Relaxed structures from a DFT study of these cases:
- Si in place of one Ta atom 1.3 Å below the Al-terminated Al3Ta(110) surface
- Si in place of one Ta atom 4.0 Å below the Al-terminated Al3Ta(110) surface

They can include metastable forms, forms that only their symmetry keeps from distorting, and reference structures, such as a clean host or a free molecule. Many lattices were held, and may come from another functional. Learned potentials proposed many of the starting structures, and made any amorphous part.

A slab (42 Al, 1 Si and 11 Ta atoms), relaxed in rev-vdW-DF2 with the first 18 atoms held:
54
Lattice="8.5481 0 0 -4.2741 8.1571 0 0 0 24.4" pbc="T T F"
Al 2.137 1.359 5.5
Al 6.411 1.359 5.5
Al -2.137 4.079 5.5
Al 2.137 4.079 5.5
Al -2.137 6.798 5.5
Al 2.137 6.798 5.5
Ta 0 0 6.859
Al 4.274 0 6.859
Al 0 2.719 6.859
Ta 4.274 2.719 6.859
Ta 0 5.438 6.859
Al 4.274 5.438 6.859
Al 2.137 1.359 8.219
Al 6.411 1.359 8.219
Al -2.137 4.079 8.219
Al 2.137 4.079 8.219
Al -2.137 6.798 8.219
Al 2.137 6.798 8.219
Ta 4.274 0.006 9.599
Ta 0 2.713 9.599
Al 4.274 2.726 9.583
Al 0 5.438 9.599
Ta 4.274 5.438 9.628
Al 4.274 8.15 9.583
Al 2.137 1.36 10.934
Al 6.411 1.36 10.934
Al 2.147 4.085 10.945
Al 6.401 4.085 10.944
Al -2.147 6.792 10.944
Al 2.147 6.791 10.945
Al 4.274 0.008 12.301
Al 0 2.712 12.301
Ta 4.274 2.734 12.289
Ta 0 5.439 12.346
Ta 4.274 8.143 12.289
Al 4.278 5.439 12.495
Al 2.137 1.36 13.621
Al 6.411 1.36 13.622
Al 2.153 4.059 13.661
Al 6.397 4.058 13.663
Al -2.151 6.818 13.663
Al 2.154 6.817 13.662
Ta 0 2.731 14.987
Ta 0 8.147 14.988
Al 4.275 2.794 15.152
Al 0.004 5.439 15.197
Al 4.275 8.085 15.151
Si 4.291 5.44 15.919
Al 2.138 1.365 16.251
Al 6.412 1.357 16.251
Al -2.042 4.055 16.428
Al 2.052 4.062 16.424
Al -2.042 6.823 16.428
Al 2.05 6.816 16.425

A slab (42 Al, 1 Si and 11 Ta atoms), relaxed in rev-vdW-DF2 with the first 18 atoms held:
54
Lattice="8.5481 0 0 -4.2741 8.1571 0 0 0 24.4" pbc="T T F"
Al 2.137 1.359 5.5
Al 6.411 1.359 5.5
Al -2.137 4.079 5.5
Al 2.137 4.079 5.5
Al -2.137 6.798 5.5
Al 2.137 6.798 5.5
Ta 0 0 6.859
Al 4.274 0 6.859
Al 0 2.719 6.859
Ta 4.274 2.719 6.859
Ta 0 5.438 6.859
Al 4.274 5.438 6.859
Al 2.137 1.359 8.219
Al 6.411 1.359 8.219
Al -2.137 4.079 8.219
Al 2.137 4.079 8.219
Al -2.137 6.798 8.219
Al 2.137 6.798 8.219
Ta 4.274 0 9.625
Ta 0 2.696 9.626
Al 4.274 2.727 9.582
Al 0 5.43 9.582
Ta 4.274 5.462 9.626
Al 0 0 9.715
Al 2.138 1.383 10.917
Al 6.41 1.383 10.918
Al -2.136 6.774 10.917
Al 2.136 6.775 10.917
Al -2.137 4.079 10.961
Al 2.137 4.079 10.961
Al 4.273 0 12.309
Al 0 2.646 12.331
Ta 4.274 2.695 12.3
Ta 0 5.462 12.3
Al 4.274 5.511 12.331
Si -4.274 8.156 13.641
Al 2.199 1.39 13.699
Al 6.349 1.39 13.699
Al -2.137 4.078 13.668
Al 2.137 4.078 13.668
Al -2.075 6.767 13.699
Al 2.075 6.767 13.698
Ta 4.274 0 15
Ta 0 2.604 15.041
Ta 4.274 5.553 15.041
Al 4.274 2.794 15.23
Al 0 5.363 15.23
Al 0 0 16.176
Al -2.137 4.078 16.337
Al 2.137 4.078 16.337
Al 2.237 1.385 16.356
Al 6.311 1.385 16.355
Al -2.037 6.771 16.356
Al 2.037 6.771 16.355
